Relaxed structures from a DFT study of these cases:
- Ge on Zn's site with added H near the interface of amorphous HfO2 on amorphous InGaZn4O7
- Ge on Zn's site near the interface of amorphous HfO2 on amorphous InGaZn4O7

They can include metastable forms and reference structures, such as a clean host or a free molecule. Learned potentials proposed many of the starting structures, and made any amorphous part.

A periodic cell (Ga11GeHf40In11O157Zn43, charge +1, net moment 1 μB), relaxed in HSE06:
263
Lattice="11 0 0 0 11 0 0 0 26.5684" pbc="T T T"
O 4.385 8.601 0.091
O 10.943 7.113 0.543
O 2.941 6.463 0.618
In 1.507 2.518 0.829
O 6.755 8.962 0.914
O 9.705 9.495 0.889
Zn 0.14 10.801 1.04
Zn 7.327 7.1 1.106
O 6.155 5.544 1.307
Zn 5.898 1.784 1.427
O 1.295 4.473 1.438
Zn 2.853 8.37 1.399
O 1.863 9.977 1.406
O 5.16 10.97 1.508
In 7.97 10.5 1.572
O 10.88 1.591 1.997
Zn 4.407 6.029 1.953
Zn 3.313 0.06 2.145
Zn 10.162 7.916 2.179
O 7.826 1.43 2.265
O 2.634 1.869 2.456
Zn 5.519 9.152 2.506
O 5.414 3.213 2.603
Ga 9.31 2.366 2.727
O 8.899 4.126 2.656
Zn 6.92 4.365 2.683
O 8.421 7.233 2.778
O 4.203 7.814 2.842
Zn 1.469 5.17 3.188
O 3.45 5.421 3.59
O 7.032 9.954 3.572
Zn 0.987 1.849 3.706
In 3.737 3.214 3.726
O 0.107 6.5 3.652
O 10.248 9.164 3.917
O 3.969 10.577 4.006
In 9.05 5.686 4.11
Zn 5.762 0.22 4.408
O 1.724 3.531 4.414
Zn 8.19 8.638 4.385
O 9.96 1.889 4.469
O 7.099 4.871 4.603
Ga 3.604 7.054 4.57
O 2.175 8.354 4.577
Zn 10.117 10.955 4.665
Ga 0.394 7.944 4.767
O 1.271 0.31 5.098
O 4.997 2.08 5.053
Ga 2.723 10.028 5.169
Zn 6.356 3.371 5.479
O 8.268 7.181 5.662
O 5.035 7.407 5.668
Zn 1.053 4.666 5.893
O 10.051 4.953 5.863
Zn 6.509 6.163 6.019
Zn 9.565 3.049 6.072
O 8.885 10.473 6.078
O 2.376 6.079 6.24
O 5.986 10.849 6.406
O 0.078 7.939 6.576
Ga 1.186 1.323 6.663
O 7.765 2.429 6.736
Zn 4.655 1.32 6.783
Zn 5.325 8.973 6.774
Ga 7.662 0.523 6.937
O 0.45 2.965 6.925
O 5.414 4.556 6.9
O 3.263 9.5 6.894
In 9.466 6.54 7.304
Zn 10.13 9.574 7.258
Zn 3.733 5.317 7.436
O 2.845 1.127 7.46
Zn 1.992 7.643 7.535
O 0.175 0.225 7.757
O 7.717 5.494 8.058
In 6.65 3.647 8.398
O 6.298 8.317 8.387
O 5.252 2.051 8.514
Ga 2.663 10.437 8.499
Zn 0.645 3.9 8.691
O 9.311 8.413 8.666
O 7.706 0.26 8.751
O 10.782 5.663 8.764
O 3.499 6.857 8.803
O 2.608 4.129 8.887
O 1.521 9.021 8.925
Zn 3.332 2.349 9.205
Ga 0.287 0.931 9.462
Zn 4.585 8.318 9.517
Zn 5.774 0.529 9.562
In 6.753 6.455 9.614
O 4.219 10.248 9.614
O 10.723 2.602 9.823
In 7.622 9.338 9.803
O 2.07 0.727 9.909
O 5.359 4.938 10.116
In 10.789 8.939 10.079
Zn 8.26 1.355 10.443
O 7.383 3.129 10.419
In 3.316 5.475 10.392
O 10.175 10.895 10.437
Ga 10.315 5.902 10.482
O 8.49 6.127 10.893
O 6.057 7.977 10.901
O 4.042 2.159 11.07
O 0.612 7.243 11.07
O 6.913 10.995 11.098
Zn 5.58 3.364 11.365
O 8.954 8.853 11.437
In 3.433 0.042 11.534
Zn 8.45 4.266 11.624
O 10.498 4.564 11.722
O 3.53 7.357 11.715
Zn 10.748 2.592 11.777
O 1.733 9.691 12.009
Ge 1.92 7.966 12.08
O 2.396 4.753 12.174
Zn 9.431 10.594 12.244
O 9.081 1.587 12.322
Zn 2.718 2.713 12.416
Zn 8.307 7.386 12.528
Ga 5.162 8.037 12.604
O 4.783 9.834 12.636
O 1.012 1.84 13.007
Zn 6.46 10.825 12.974
Zn 0.578 5.4 13.138
O 5.166 3.999 13.213
O 6.54 7.042 13.402
O 3.697 0.969 13.476
O 8.215 4.107 13.549
O 1.468 7.253 13.618
O 6.564 1.629 13.843
Zn 3.528 4.976 13.804
O 9.615 6.648 13.834
Zn 1.033 10.929 13.819
Ga 8.294 2.279 13.896
Zn 6.521 5.102 13.943
O 10.238 9.982 13.885
O 7.243 9.596 14.299
O 2.928 3.172 14.428
Zn 10.689 8.138 14.408
O 4.515 8.168 14.618
Zn 4.072 10.293 14.597
Hf 4.813 2.235 14.707
O 10.946 4.295 14.659
O 2.184 9.741 14.933
Hf 1.111 2.7 15.037
O 9.348 1.537 15.213
Hf 9.259 5.264 15.337
Hf 8.801 10.303 15.438
O 3.023 5.77 15.478
Hf 2.611 7.746 15.471
Hf 6.553 7.861 15.524
O 7.264 5.903 15.595
O 0.983 0.875 15.671
O 4.781 0.681 16.024
O 5.043 3.782 16.058
O 0.665 7.75 16.083
O 8.52 8.318 16.109
O 8.177 3.75 16.203
O 7.585 0.43 16.586
O 10.364 9.894 16.622
O 1.809 3.33 16.829
Hf 1.378 10.303 16.945
O 5.374 6.588 16.983
O 5.884 9.107 16.993
O 9.778 5.987 17.111
Hf 8.746 2.086 17.238
Hf 3.352 4.657 17.194
O 2.953 8.784 17.169
Hf 6.591 4.713 17.371
Hf 10.209 7.951 17.526
Hf 5.856 0.078 17.682
O 1.981 0.731 18.136
O 10.222 3.481 18.062
Hf 4.516 7.924 18.201
O 10.161 0.977 18.284
O 7.234 2.861 18.315
O 2.988 6.279 18.363
Hf 0.887 2.312 18.537
O 4.884 4.296 18.511
O 0.535 9.255 18.628
O 7.667 5.808 18.718
O 8.828 8.656 18.925
O 7.459 0.287 19.042
O 4.73 9.896 18.968
O 5.091 1.507 19.211
O 2.307 3.842 19.189
Hf 9.547 5.112 19.184
O 0.19 6.703 19.204
Hf 9.301 10.621 19.607
O 5.639 7.433 19.842
Hf 4.178 3.255 20.101
Hf 1.787 5.678 20.116
Hf 7.184 2.014 20.33
Hf 7.672 7.707 20.301
O 8.632 3.638 20.378
O 0.601 2.024 20.519
Hf 1.121 8.868 20.465
Hf 4.37 0.005 20.567
O 2.409 10.377 20.639
O 2.697 7.559 20.698
O 10.915 4.669 20.753
O 8.956 1.146 20.851
O 8.951 6.393 20.933
O 10.846 10.372 21.038
O 5.883 3.44 21.11
O 3.341 1.708 21.177
O 3.507 4.947 21.223
O 8.331 9.525 21.277
O 6.15 0.545 21.45
Hf 9.979 2.76 21.588
Hf 4.694 7.39 21.694
Hf 1.579 0.809 21.882
O 4.729 9.452 21.873
O 10.953 7.953 22.034
O 6.715 7.984 22.161
O 1.373 5.888 22.329
Hf 10.176 5.904 22.489
O 5.734 5.894 22.637
O 7.832 2.554 22.666
Hf 6.606 10.038 22.711
O 1.658 3.124 22.898
Hf 9.924 9.87 22.88
O 10.815 1.144 22.968
Hf 6.51 4.078 22.986
O 1.507 9.706 22.998
Hf 2.862 4.573 23.145
O 10.268 3.952 23.217
O 8.253 5.493 23.447
O 3.573 7.339 23.37
Hf 1.536 7.672 23.45
O 8.292 10.892 23.545
O 4.583 3.473 23.619
O 2.422 0.923 23.774
O 8.854 8.269 23.776
Hf 7.108 7.092 24.106
O 5.722 0.605 24.234
Hf 0.471 2.464 24.523
O 10.945 6.731 24.469
O 6.082 8.912 24.488
Hf 7.732 1.495 24.648
O 2.427 5.683 24.808
O 10.748 9.712 24.791
Hf 4.064 1.861 24.858
Zn 9.098 4.148 24.911
O 7.149 3.566 24.967
Hf 1.831 10.418 25.014
O 9.507 2.105 25.134
O 5.596 6.117 25.24
O 2.121 8.4 25.265
O 2.368 2.931 25.524
Hf 3.898 7.143 25.451
O 10.954 4.122 25.729
Hf 9.845 8.109 25.655
O 3.659 0.023 25.776
O 8.183 7.016 25.909
O 0.82 0.903 26.034
Hf 5.553 10.175 26.068
O 7.28 0.37 26.301
Zn 5.885 4.397 26.267
O 5.076 2.604 26.387
Hf 1.078 5.646 26.384

A periodic cell (Ga11GeHHf40In11O157Zn43, charge +1), relaxed in r2SCAN:
264
Lattice="11 0 0 0 11 0 0 0 26.5684" pbc="T T T"
O 4.412 8.61 0.109
O 2.966 6.46 0.633
O 10.966 7.109 0.557
In 1.456 2.527 0.841
O 6.776 8.957 0.903
O 9.707 9.48 0.895
Zn 0.121 10.796 1.024
Zn 7.311 7.086 1.08
O 6.15 5.53 1.309
O 1.867 9.974 1.332
Zn 2.843 8.359 1.373
Zn 5.861 1.786 1.456
O 1.303 4.486 1.469
O 5.16 10.963 1.516
In 7.975 10.499 1.59
O 10.816 1.569 2.01
Zn 4.387 5.958 1.954
Zn 3.305 0.044 2.118
Zn 10.126 7.89 2.169
O 7.744 1.424 2.312
O 2.579 1.826 2.476
Zn 5.512 9.127 2.455
O 5.315 3.245 2.58
O 8.843 4.1 2.638
Zn 6.869 4.33 2.682
Ga 9.251 2.34 2.755
O 8.376 7.223 2.764
O 4.208 7.79 2.82
Zn 1.415 5.154 3.232
O 3.397 5.412 3.612
O 0.041 6.467 3.64
O 6.994 9.929 3.583
Zn 0.927 1.798 3.704
In 3.666 3.188 3.75
O 10.182 9.133 3.918
O 3.919 10.534 3.995
In 8.979 5.663 4.088
Zn 5.723 0.162 4.411
O 1.65 3.491 4.438
Zn 8.126 8.611 4.397
O 9.87 1.834 4.501
Ga 3.604 7.072 4.509
O 7.033 4.811 4.618
O 2.121 8.303 4.555
Zn 10.021 10.9 4.702
Ga 0.33 7.906 4.761
O 4.971 1.992 5.011
O 1.17 0.239 5.06
Ga 2.652 9.997 5.143
Zn 6.297 3.296 5.45
O 8.163 7.143 5.636
O 4.969 7.351 5.696
O 9.943 4.89 5.828
Zn 0.938 4.618 5.928
Zn 9.45 3.005 6.089
Zn 6.419 6.079 6.054
O 8.805 10.379 6.129
O 2.233 6.009 6.325
O 5.928 10.808 6.457
Ga 1.065 1.27 6.621
O 10.973 7.862 6.555
Zn 4.566 1.276 6.744
O 7.669 2.365 6.781
O 5.227 4.429 6.829
Zn 5.247 8.935 6.773
O 0.336 2.908 6.905
O 3.201 9.436 6.857
Ga 7.616 0.458 6.998
O 2.749 1.072 7.339
In 9.339 6.491 7.267
Zn 10.089 9.479 7.323
Zn 3.602 5.229 7.465
Zn 1.931 7.598 7.496
O 0.024 0.184 7.706
O 7.482 5.488 7.946
In 6.455 3.615 8.39
O 6.196 8.303 8.388
Ga 2.577 10.395 8.435
O 5.099 1.986 8.509
Zn 0.51 3.753 8.706
O 10.492 5.412 8.667
O 9.247 8.305 8.706
O 3.446 6.847 8.838
O 1.379 8.984 8.792
O 7.674 0.207 8.853
O 2.455 4.095 8.899
Zn 3.19 2.313 9.176
Ga 0.197 0.769 9.44
Zn 5.69 0.446 9.464
O 4.143 10.244 9.521
In 6.524 6.409 9.562
Zn 4.479 8.338 9.563
O 2.027 0.721 9.78
O 10.58 2.418 9.792
In 7.532 9.246 9.842
O 5.169 4.829 9.95
In 10.816 8.581 10.168
O 7.179 3.086 10.421
In 3.119 5.491 10.427
Ga 9.95 5.659 10.365
Zn 7.953 1.326 10.591
O 10.528 10.598 10.64
O 8.163 6.011 10.872
O 5.978 7.953 10.901
O 3.858 2.2 11.111
O 0.06 6.84 11.194
O 6.586 10.942 11.166
Zn 5.411 3.412 11.355
In 3.497 0.099 11.52
O 8.79 8.832 11.465
O 10.148 4.343 11.648
H 0.935 10.573 11.607
Zn 10.648 2.491 11.739
Zn 8.162 4.193 11.711
Ge 2.395 8.105 11.898
O 2.055 4.682 12.098
O 3.834 6.587 12.216
O 3.926 9.145 12.192
O 1.643 10.343 12.248
Zn 9.349 10.521 12.223
O 8.977 1.484 12.29
Zn 2.472 2.788 12.31
Zn 8.308 7.29 12.509
Ga 5.175 7.829 12.643
Zn 0.3 5.507 12.843
O 0.886 1.954 13.09
Zn 6.332 10.965 13.105
O 5.172 4.015 13.176
O 4.41 0.597 13.404
O 6.599 7.011 13.496
O 1.661 7.66 13.517
O 8.213 4.154 13.64
Zn 3.481 5.123 13.551
O 9.679 6.677 13.791
Ga 8.414 2.334 13.94
O 10.211 10.011 13.863
Zn 0.938 0.06 13.988
O 6.701 1.744 13.962
Zn 6.473 5.053 14.123
Zn 10.843 8.183 14.195
O 3.034 3.004 14.271
O 7.176 9.665 14.287
O 0.004 4.419 14.628
Hf 4.929 2.313 14.713
O 4.598 8.359 14.672
Zn 4.144 10.327 14.887
Hf 1.204 2.867 15.055
O 2.217 9.945 15.083
O 9.441 1.547 15.22
O 3.096 5.843 15.336
Hf 9.349 5.351 15.377
Hf 2.596 7.83 15.378
Hf 8.807 10.313 15.405
Hf 6.566 7.888 15.548
O 7.341 5.949 15.685
O 1 1.086 15.802
O 5.239 3.904 15.955
O 0.664 7.707 15.988
O 4.819 0.828 16.129
O 8.537 8.363 16.102
O 8.332 3.801 16.251
O 10.431 9.945 16.538
O 7.649 0.467 16.592
O 2.001 3.504 16.813
O 5.321 6.6 16.96
O 5.92 9.149 17.014
Hf 1.422 10.438 17.01
Hf 3.522 4.846 17.093
Hf 8.86 2.092 17.235
O 9.845 6.047 17.189
O 2.921 8.819 17.196
Hf 6.706 4.708 17.408
Hf 10.256 8.043 17.464
Hf 5.932 0.132 17.722
O 10.329 3.529 18.085
O 2.135 0.829 18.192
Hf 4.508 7.983 18.196
O 10.271 0.995 18.277
O 7.319 2.862 18.312
O 3.037 6.31 18.369
Hf 1.01 2.4 18.545
O 4.953 4.279 18.466
O 0.475 9.395 18.631
O 7.705 5.842 18.76
O 8.859 8.676 18.894
O 4.761 9.939 18.966
O 7.541 0.293 19.054
O 5.173 1.532 19.243
Hf 9.609 5.153 19.21
O 2.347 3.849 19.298
O 0.331 6.868 19.3
Hf 9.407 10.627 19.591
O 5.67 7.462 19.821
Hf 4.235 3.262 20.083
Hf 1.864 5.699 20.142
Hf 7.248 2.012 20.346
Hf 7.713 7.726 20.278
O 8.692 3.665 20.374
Hf 1.124 8.802 20.416
O 0.665 2.025 20.514
Hf 4.398 0.003 20.582
O 2.44 10.34 20.617
O 10.979 4.706 20.748
O 2.771 7.594 20.692
O 9.037 1.156 20.84
O 9.016 6.431 20.936
O 5.939 3.457 21.105
O 10.916 10.362 21.058
O 3.384 1.708 21.194
O 3.632 5.037 21.216
O 8.397 9.53 21.274
O 6.205 0.541 21.452
Hf 10.053 2.773 21.575
Hf 4.736 7.372 21.675
Hf 1.62 0.766 21.864
O 4.759 9.451 21.881
O 6.758 7.988 22.147
O 10.998 7.977 22.061
O 1.44 5.921 22.328
Hf 10.229 5.924 22.504
O 7.885 2.545 22.652
O 5.793 5.896 22.659
Hf 6.638 10.037 22.711
O 10.861 1.165 22.945
O 1.752 3.205 22.918
Hf 9.951 9.871 22.873
Hf 6.572 4.072 22.985
O 1.598 9.727 23.041
Hf 2.968 4.638 23.141
O 10.338 3.959 23.215
O 8.31 5.484 23.447
O 3.626 7.327 23.377
Hf 1.593 7.702 23.461
O 4.652 3.475 23.63
O 8.328 10.886 23.552
O 2.384 0.975 23.811
O 8.894 8.247 23.767
Hf 7.142 7.08 24.089
O 5.755 0.59 24.229
Hf 0.557 2.465 24.493
O 10.996 6.723 24.483
O 6.107 8.893 24.495
Hf 7.78 1.494 24.656
O 2.485 5.675 24.832
O 10.772 9.711 24.796
Hf 4.083 1.878 24.857
Zn 9.162 4.133 24.91
O 7.208 3.567 24.974
O 9.565 2.094 25.106
Hf 1.855 10.42 25.057
O 5.638 6.106 25.254
O 2.151 8.391 25.295
Hf 3.948 7.142 25.462
O 2.42 2.926 25.575
O 0.006 4.101 25.748
Hf 9.872 8.099 25.653
O 3.693 0.027 25.769
O 8.207 7.008 25.909
Hf 5.585 10.181 26.046
O 0.825 0.907 26.057
O 7.318 0.364 26.305
Zn 5.925 4.384 26.258
O 5.133 2.588 26.382
Hf 1.113 5.649 26.389

A periodic cell (Ga11GeHHf40In11O157Zn43, charge +1), relaxed in r2SCAN:
264
Lattice="11 0 0 0 11 0 0 0 26.5684" pbc="T T T"
O 4.396 8.612 0.134
O 10.96 7.105 0.557
O 2.955 6.467 0.65
In 1.462 2.509 0.843
O 6.781 8.957 0.891
O 9.711 9.481 0.879
Zn 0.143 10.777 1.033
Zn 7.321 7.087 1.084
O 6.158 5.532 1.312
Zn 5.878 1.781 1.438
Zn 2.835 8.356 1.402
O 1.305 4.471 1.478
O 1.849 9.955 1.473
O 5.155 10.963 1.525
In 7.983 10.502 1.576
O 10.837 1.56 2.014
Zn 4.4 5.976 1.952
Zn 3.312 0.039 2.159
Zn 10.148 7.905 2.166
O 7.77 1.425 2.314
Zn 5.526 9.126 2.449
O 2.598 1.834 2.483
O 5.359 3.233 2.585
O 8.871 4.108 2.643
Ga 9.276 2.347 2.746
Zn 6.896 4.34 2.677
O 8.4 7.23 2.764
O 4.229 7.792 2.837
Zn 1.444 5.154 3.231
O 3.423 5.414 3.616
O 7.014 9.931 3.568
Zn 0.956 1.812 3.711
In 3.697 3.194 3.74
O 0.074 6.47 3.654
O 10.219 9.137 3.907
O 3.947 10.549 4.03
In 9.013 5.674 4.091
Zn 5.756 0.183 4.387
Zn 8.154 8.623 4.386
O 9.917 1.856 4.492
O 1.685 3.496 4.451
Ga 3.63 7.073 4.522
O 7.064 4.839 4.612
O 2.156 8.312 4.58
Zn 10.073 10.918 4.652
Ga 0.366 7.916 4.762
O 4.998 2.013 5.014
O 1.203 0.248 5.083
Ga 2.684 10.001 5.172
Zn 6.321 3.323 5.437
O 8.212 7.162 5.639
O 4.997 7.356 5.709
O 9.986 4.908 5.847
Zn 0.982 4.626 5.93
Zn 9.495 3.018 6.077
Zn 6.467 6.106 6.055
O 8.831 10.421 6.063
O 2.264 6.03 6.327
O 5.965 10.816 6.428
Ga 1.105 1.279 6.64
O 0.011 7.901 6.564
Zn 4.603 1.271 6.737
O 7.708 2.401 6.747
O 5.287 4.466 6.84
Zn 5.293 8.956 6.751
O 0.372 2.918 6.926
O 3.238 9.443 6.891
Ga 7.645 0.494 6.952
In 9.392 6.502 7.274
Zn 10.084 9.527 7.254
O 2.791 1.075 7.365
Zn 3.646 5.249 7.442
Zn 1.944 7.598 7.528
O 0.059 0.199 7.733
O 7.557 5.508 7.96
In 6.525 3.636 8.379
O 6.229 8.311 8.373
O 5.18 1.991 8.48
Ga 2.623 10.399 8.47
O 9.224 8.357 8.64
Zn 0.564 3.8 8.708
O 10.614 5.51 8.712
O 7.763 0.246 8.782
O 1.438 8.985 8.848
O 2.523 4.08 8.862
O 3.454 6.817 8.869
Zn 3.26 2.309 9.168
Ga 0.241 0.841 9.45
Zn 5.73 0.507 9.528
Zn 4.51 8.31 9.509
In 6.644 6.434 9.593
O 4.185 10.232 9.584
O 2.062 0.734 9.804
O 10.613 2.487 9.826
In 7.529 9.305 9.808
O 5.293 4.844 9.983
In 10.736 8.694 10.068
O 7.311 3.137 10.391
In 3.261 5.388 10.419
Ga 10.162 5.767 10.438
Zn 8.146 1.388 10.464
O 10.543 10.675 10.639
O 8.34 6.085 10.868
O 5.964 7.958 10.887
O 3.984 2.191 11.044
O 0.373 7.021 11.123
O 6.803 10.997 11.086
Zn 5.547 3.359 11.359
O 8.837 8.845 11.419
In 3.486 0.102 11.539
H 0.986 10.525 11.602
Zn 8.307 4.252 11.687
O 10.317 4.47 11.72
Zn 10.745 2.576 11.787
Ge 2.169 7.901 11.874
O 2.189 4.646 12.082
O 3.787 6.735 12.232
Zn 9.364 10.562 12.213
O 9.05 1.54 12.253
O 1.666 10.301 12.272
Zn 2.693 2.722 12.462
Zn 8.287 7.35 12.531
O 4.718 9.755 12.61
Ga 5.168 7.95 12.661
Zn 0.45 5.517 13.016
Zn 6.396 10.781 12.985
O 0.964 2.012 13.124
O 5.178 4.014 13.145
O 3.791 1.028 13.481
O 6.571 7.025 13.465
O 1.516 7.441 13.505
O 8.184 4.101 13.604
Zn 3.527 5.175 13.577
O 6.58 1.611 13.789
O 9.646 6.672 13.786
Ga 8.306 2.265 13.863
O 10.204 10.028 13.853
Zn 0.947 0.108 13.972
Zn 6.473 5.064 14.078
Zn 10.767 8.198 14.248
O 7.221 9.594 14.296
O 3.021 3.299 14.437
Zn 4.078 10.35 14.632
Hf 4.873 2.291 14.686
O 10.999 4.443 14.683
O 4.547 8.298 14.725
O 2.175 9.895 15.039
Hf 1.208 2.902 15.093
O 9.338 1.521 15.176
Hf 9.315 5.362 15.396
O 3.094 5.886 15.364
Hf 2.564 7.84 15.41
Hf 8.797 10.307 15.412
Hf 6.544 7.877 15.553
O 7.31 5.94 15.657
O 0.986 1.087 15.791
O 4.825 0.755 16.045
O 5.228 3.892 15.959
O 0.62 7.685 15.988
O 8.537 8.337 16.124
O 8.304 3.807 16.245
O 10.426 9.936 16.526
O 7.617 0.44 16.596
O 1.942 3.511 16.898
O 5.325 6.56 16.995
O 5.916 9.107 17.041
Hf 1.405 10.436 16.999
Hf 3.51 4.821 17.058
Hf 8.821 2.088 17.209
O 9.817 6.036 17.209
O 2.875 8.786 17.211
Hf 6.662 4.697 17.399
Hf 10.234 8.035 17.477
Hf 5.888 0.096 17.696
O 10.282 3.514 18.089
O 2.091 0.827 18.191
Hf 4.482 7.947 18.206
O 10.216 0.987 18.268
O 7.285 2.833 18.296
O 3.019 6.265 18.369
O 4.914 4.248 18.467
Hf 0.964 2.396 18.568
O 0.447 9.407 18.625
O 7.669 5.822 18.766
O 8.838 8.663 18.907
O 4.707 9.918 18.948
O 7.487 0.251 19.055
O 5.135 1.512 19.231
Hf 9.558 5.128 19.221
O 0.325 6.883 19.317
O 2.294 3.812 19.383
Hf 9.369 10.619 19.584
O 5.646 7.45 19.826
Hf 4.2 3.247 20.089
Hf 1.844 5.688 20.145
Hf 7.203 1.983 20.32
Hf 7.683 7.719 20.285
O 8.645 3.642 20.372
Hf 1.091 8.782 20.405
O 0.606 2.006 20.532
O 2.404 10.33 20.593
Hf 4.362 10.982 20.569
O 2.755 7.59 20.675
O 8.986 1.133 20.841
O 10.932 4.703 20.759
O 8.984 6.421 20.94
O 5.912 3.427 21.111
O 10.879 10.343 21.054
O 3.349 1.685 21.19
O 3.631 5.059 21.218
O 8.358 9.518 21.281
O 6.166 0.531 21.454
Hf 9.993 2.751 21.593
Hf 4.706 7.349 21.675
Hf 1.587 0.745 21.849
O 4.725 9.435 21.876
O 10.968 7.97 22.069
O 6.724 7.975 22.155
O 1.421 5.923 22.327
Hf 10.211 5.91 22.498
O 7.885 2.536 22.668
O 5.773 5.879 22.673
Hf 6.595 10.029 22.715
O 1.748 3.233 22.941
Hf 9.906 9.859 22.863
O 10.838 1.152 22.954
Hf 6.556 4.057 22.98
O 1.607 9.718 23.016
Hf 2.969 4.66 23.149
O 10.319 3.944 23.224
O 8.292 5.475 23.445
O 3.596 7.299 23.376
Hf 1.563 7.701 23.463
O 4.638 3.469 23.634
O 8.292 10.873 23.559
O 2.368 0.983 23.791
O 8.86 8.242 23.774
Hf 7.117 7.067 24.092
O 5.73 0.582 24.236
Hf 0.545 2.469 24.489
O 10.979 6.714 24.486
O 6.064 8.88 24.503
Hf 7.769 1.491 24.659
O 10.768 9.684 24.765
Hf 4.065 1.873 24.856
Zn 9.144 4.131 24.916
O 2.473 5.671 24.854
O 7.188 3.562 24.976
Hf 1.837 10.424 25.013
O 9.551 2.086 25.117
O 5.612 6.107 25.267
O 2.147 8.404 25.29
Hf 3.927 7.154 25.471
O 2.402 2.913 25.582
Hf 9.857 8.086 25.647
O 3.664 0.018 25.769
O 10.99 4.095 25.756
O 8.198 6.985 25.908
O 0.82 0.883 26.055
Hf 5.562 10.179 26.051
O 7.287 0.379 26.316
Zn 5.905 4.383 26.259
O 5.109 2.589 26.385
Hf 1.101 5.636 26.402
